Relaxed point defects in Ba6ThO8 (Fm-3m)

Each is one defect in a periodic cell, named by the atoms that it adds and removes. Nearby atoms may have rearranged, and its site needn't be the most stable one. Unless it was free, the lattice is the bulk crystal's, which may come from another functional.

Th in place of one O atom (Ba24O31Th5, charge -3, atomic moments summing to 0.5 μB), loosely relaxed in r2SCAN:
60
Lattice="0 10.9889 0 -10.9889 0 0 0 0 10.9889" pbc="T T T"
O -0.021 2.288 0.006
Ba -2.843 2.733 0.004
Ba -8.24 2.803 0.013
O -7.835 5.511 0.001
Th -5.505 5.531 0.004
O -3.195 5.499 0
O -5.535 7.975 0.041
Ba -8.265 8.188 0.003
Ba -2.819 8.259 0.01
Th -5.451 10.913 0.098
O -0.003 0.002 2.277
O -5.519 5.496 2.313
Ba -5.52 2.705 2.689
Ba -2.787 5.491 2.74
Ba -0.038 8.241 2.747
Ba -5.53 8.257 2.727
Ba -2.816 10.98 2.73
O -8.326 2.796 2.78
O -2.737 2.786 2.809
Ba -0.039 2.751 2.756
Ba -8.245 5.491 2.771
O -8.342 8.194 2.794
O -2.715 8.193 2.799
Ba -8.271 10.986 2.802
O -5.536 10.951 2.988
O -0.022 5.491 3.166
Th -5.505 10.983 5.447
O -7.828 0.001 5.474
O -3.198 0 5.492
O -5.52 2.308 5.48
Ba -2.793 2.742 5.495
Ba -8.241 2.772 5.493
O -0.02 3.154 5.502
O -8.675 5.494 5.499
O -2.361 5.495 5.492
Th -0.034 5.485 5.501
O -0.019 7.823 5.497
Ba -8.242 8.222 5.496
Ba -2.784 8.248 5.497
O -5.516 8.672 5.491
O -5.521 0.006 7.787
O -0.018 5.491 7.831
Ba -0.037 2.748 8.244
O -8.328 2.77 8.214
O -2.739 2.783 8.203
Ba -8.236 5.493 8.222
Ba -2.792 5.492 8.247
O -8.329 8.209 8.193
O -2.744 8.181 8.203
Ba -0.043 8.235 8.241
Ba -8.237 10.975 8.184
Ba -5.526 2.691 8.301
Ba -5.524 8.306 8.29
Ba -2.845 10.984 8.261
O -5.518 5.508 8.683
O -0.02 10.982 8.704
O -2.425 0.01 10.981
O -5.521 3.178 10.988
O -0.005 8.7 10.987
Th -0.149 10.988 10.985

Th in place of one Ba atom (Ba23O32Th5, charge +2), loosely relaxed in r2SCAN:
60
Lattice="0 10.9889 0 -10.9889 0 0 0 0 10.9889" pbc="T T T"
O -8.686 0.025 0.032
O -2.304 0.027 0.032
Th -0.001 0.044 0.045
O -5.495 3.147 0.05
O -3.169 5.493 0.002
O -5.494 7.835 0.01
O 0.001 8.723 0.064
O -0.001 2.463 0.324
O -5.494 5.441 2.342
O -0.001 0.396 2.445
Th -10.987 2.773 2.718
O -8.62 2.756 2.736
O -2.366 2.754 2.734
Ba -8.195 5.515 2.735
Ba -2.792 5.515 2.741
O -8.282 8.243 2.743
O -2.707 8.242 2.741
Ba -0.001 8.151 2.712
Ba -5.494 8.255 2.737
Ba -5.499 2.738 2.752
Ba -8.243 10.966 2.773
Ba -2.747 10.96 2.774
O -10.988 5.166 3.026
O -5.494 0.053 3.147
O 0 3.042 5.092
O -5.495 2.347 5.431
Th -0.001 5.442 5.444
O -0.001 7.749 5.407
Ba -8.247 2.711 5.519
Ba -2.742 2.717 5.519
O -8.685 5.459 5.462
O -2.304 5.461 5.463
Ba -8.245 8.233 5.501
Ba -2.748 8.232 5.497
O -5.496 8.651 5.469
O -7.824 10.983 5.491
Th -5.495 10.983 5.503
O -3.166 10.985 5.495
O -5.494 0.019 7.827
O -0.001 5.43 7.752
O -8.281 2.748 8.24
O -2.708 2.747 8.237
Ba -5.493 2.75 8.216
Ba -8.222 5.508 8.219
Ba -2.768 5.504 8.221
Ba -10.987 8.234 8.247
O -8.264 8.243 8.237
Ba -5.494 8.248 8.232
O -2.724 8.241 8.236
Ba -8.239 10.979 8.246
Ba -2.75 10.978 8.25
Ba -0.001 2.786 8.329
O -5.495 5.479 8.648
O 0.001 0.087 8.732
Ba -8.197 2.755 10.968
Ba -2.793 2.754 10.963
O -7.82 5.491 10.985
Th -5.496 5.504 10.976
Ba -8.222 8.252 10.971
Ba -2.766 8.258 10.97
